Relaxed structures: Cmc21 Si2N2O(100) on R-3 CaPdF6(01-12)

1 cell of Si2N2O(100) on 1 of CaPdF6(01-12), with [001] along [2-1-10]; the film is strained by +4.3% and +3.9% in the plane and −1.9% along its normal. The learned potential PET-MAD placed the film on the substrate, for up to three pairs of terminations. DFT then relaxed up to 6 Å on each side of the interface, with the rest of the substrate held and the rest of the film rigid, and the same atoms of each slab alone.

The interface (5 Ca, 30 F, 20 N, 10 O, 5 Pd and 20 Si atoms), relaxed in r2SCAN+rVV10:
90
Lattice="5.058 0 0 0 5.7043 0 0 0 53.76" pbc="T T F"
F 3.435 5.679 6.552
F 1.858 3.657 7.544
F 1.038 0.579 7.569
Pd 2.579 5.327 8.185
Ca 0.094 2.443 8.312
F 3.281 1.287 8.828
F 4.114 4.363 8.796
F 1.732 4.961 9.9
F 0.887 2.137 10.342
F 3.529 2.762 11.337
F 4.367 0.155 11.387
Pd 0 1.829 12.009
Ca 2.529 4.681 12.009
F 0.689 3.507 12.622
F 1.544 0.909 12.669
F 4.203 1.52 13.694
F 3.384 4.38 14.088
F 0.985 4.991 15.112
F 1.84 2.394 15.16
Ca 0 1.219 15.772
Pd 2.529 4.071 15.772
F 3.218 0.045 16.385
F 4.073 3.152 16.432
F 1.674 3.762 17.457
F 0.855 0.919 17.851
F 3.514 1.529 18.875
F 4.369 4.636 18.923
Pd 0 0.606 19.536
Ca 2.519 3.466 19.529
F 0.709 2.267 20.163
F 1.541 5.396 20.206
F 4.235 0.289 21.221
F 3.47 3.09 21.554
F 1.201 3.8 22.666
F 2.165 1.261 22.985
Ca 0.267 0.118 23.277
Pd 2.821 3.016 23.332
F 3.355 4.797 23.649
F 4.439 2.182 23.944
F 2.332 2.963 25.345
O 0.348 5.163 25.321
Si 5.057 4.959 26.827
Si 2.454 3.331 26.983
N 3.306 4.814 27.244
N 0.781 3.444 27.379
N 3.311 1.965 27.627
N 0.769 0.582 27.725
Si 2.482 0.453 28.041
Si 5.015 2.079 28.073
O 2.687 0.227 29.646
O 0.08 2.337 29.668
Si 2.469 0.45 31.243
Si 4.996 2.075 31.246
N 0.753 0.564 31.629
N 3.284 1.961 31.634
N 0.755 3.416 32.024
N 3.281 4.812 32.024
Si 2.467 3.301 32.412
Si 4.996 4.926 32.412
O 2.657 3.055 34.004
O 0.124 5.174 34.007
Si 2.469 3.302 35.597
Si 4.996 4.927 35.601
N 0.753 3.416 35.984
N 3.284 4.813 35.989
N 0.755 0.564 36.378
N 3.281 1.96 36.379
Si 2.467 0.449 36.766
Si 4.996 2.074 36.767
O 2.657 0.203 38.358
O 0.124 2.322 38.361
Si 2.469 0.45 39.952
Si 4.996 2.075 39.955
N 0.753 0.564 40.338
N 3.284 1.961 40.343
N 0.755 3.416 40.733
N 3.281 4.812 40.734
Si 2.467 3.301 41.121
Si 4.996 4.926 41.121
O 2.616 3.099 42.719
O 0.134 5.111 42.721
Si 2.547 3.366 44.319
Si 5.023 4.941 44.328
N 3.341 4.841 44.707
N 0.829 3.443 44.757
N 0.833 0.584 45.02
N 3.378 1.984 44.992
Si 5.042 2.018 45.055
Si 2.564 0.453 45.666
O 2.671 0.378 47.181

The strained slab of Cmc21 Si2N2O(100) alone (20 N, 10 O and 20 Si atoms), relaxed in r2SCAN+rVV10:
50
Lattice="5.058 0 0 0 5.7043 0 0 0 35.84" pbc="T T F"
O 0.152 5.021 6.933
Si 0.04 4.935 8.441
Si 2.517 3.369 9.043
N 0.852 3.404 9.111
N 3.37 4.8 9.093
N 3.369 1.942 9.345
N 0.819 0.543 9.414
Si 2.504 0.447 9.776
Si 0.028 2.025 9.788
O 2.688 0.273 11.384
O 0.097 2.311 11.387
Si 2.478 0.466 12.979
Si 5.005 2.091 12.982
N 0.763 0.579 13.365
N 3.293 1.977 13.37
N 0.764 3.432 13.76
N 3.29 4.828 13.76
Si 2.476 3.317 14.148
Si 5.005 4.942 14.148
O 2.666 3.071 15.74
O 0.133 5.189 15.743
Si 2.478 3.318 17.333
Si 5.005 4.943 17.337
N 0.763 3.431 17.72
N 3.293 4.829 17.725
N 0.764 0.58 18.114
N 3.29 1.976 18.115
Si 2.476 0.465 18.502
Si 5.005 2.09 18.503
O 2.666 0.219 20.095
O 0.133 2.337 20.097
Si 2.478 0.466 21.688
Si 5.005 2.091 21.691
N 0.763 0.579 22.074
N 3.293 1.977 22.079
N 0.764 3.432 22.469
N 3.29 4.828 22.47
Si 2.476 3.317 22.857
Si 5.005 4.942 22.857
O 2.625 3.114 24.455
O 0.143 5.127 24.457
Si 2.557 3.381 26.055
Si 5.032 4.957 26.064
N 3.35 4.857 26.443
N 0.838 3.458 26.493
N 3.387 1.999 26.728
N 0.842 0.6 26.756
Si 5.051 2.033 26.791
Si 2.573 0.468 27.402
O 2.68 0.393 28.917
